Relaxed structures: CsLiHgTe2

In CsLiHgTe2, one Hg atom in 5 was replaced by Sb or Au. All runs used one cell of 25 atoms, in which the atoms and the lattice relaxed.

Sb substituting for Hg in CsLiHgTe2 (I-4m2), 1 in 5, spin-polarized, relaxed in r2SCAN:
{"group": "I-4", "cell": {"a": 10.761, "c": 15.369}, "sites": [["Cs", "2a", 0, 0, 0], ["Cs", "8g", 0.0986, 0.3033, 0.4953], ["Hg", "8g", 0.0832, 0.7941, 0.7447], ["Li", "2d", 0, 0.5, 0.75], ["Li", "8g", 0.1042, 0.8094, 0.2499], ["Sb", "2c", 0, 0.5, 0.25], ["Te", "4e", 0, 0, 0.3614], ["Te", "8g", 0.1026, 0.3053, 0.8606], ["Te", "8g", 0.1081, 0.283, 0.1522]]}

Sb substituting for Hg in CsLiHgTe2 (I-4m2), 1 in 5, spin-polarized, relaxed in PBEsol:
{"group": "I-4", "cell": {"a": 10.603, "c": 14.971}, "sites": [["Cs", "2b", 0, 0, 0.5], ["Cs", "8g", 0.0991, 0.6965, 0.9954], ["Hg", "8g", 0.0832, 0.2058, 0.2442], ["Li", "2c", 0, 0.5, 0.25], ["Li", "8g", 0.1042, 0.19, 0.7499], ["Sb", "2d", 0, 0.5, 0.75], ["Te", "4e", 0, 0, 0.1349], ["Te", "8g", 0.1022, 0.6951, 0.3637], ["Te", "8g", 0.108, 0.7165, 0.6489]]}

Au substituting for Hg in CsLiHgTe2 (I-4m2), 1 in 5, relaxed in r2SCAN:
{"group": "I-4", "cell": {"a": 10.338, "c": 15.801}, "sites": [["Au", "2c", 0, 0.5, 0.25], ["Cs", "2a", 0, 0, 0], ["Cs", "8g", 0.1012, 0.2992, 0.5008], ["Hg", "8g", 0.1034, 0.8033, 0.7556], ["Li", "2d", 0, 0.5, 0.75], ["Li", "8g", 0.0973, 0.7909, 0.2496], ["Te", "4e", 0, 0, 0.3544], ["Te", "8g", 0.0969, 0.3072, 0.1421], ["Te", "8g", 0.103, 0.3002, 0.8562]]}

Au substituting for Hg in CsLiHgTe2 (I-4m2), 1 in 5, relaxed in PBEsol:
{"group": "I-4", "cell": {"a": 10.179, "c": 15.398}, "sites": [["Au", "2c", 0, 0.5, 0.25], ["Cs", "2a", 0, 0, 0], ["Cs", "8g", 0.1013, 0.299, 0.5009], ["Hg", "8g", 0.1036, 0.8029, 0.7554], ["Li", "2d", 0, 0.5, 0.75], ["Li", "8g", 0.0973, 0.7908, 0.2496], ["Te", "4e", 0, 0, 0.3573], ["Te", "8g", 0.0967, 0.3076, 0.139], ["Te", "8g", 0.1031, 0.3002, 0.8593]]}
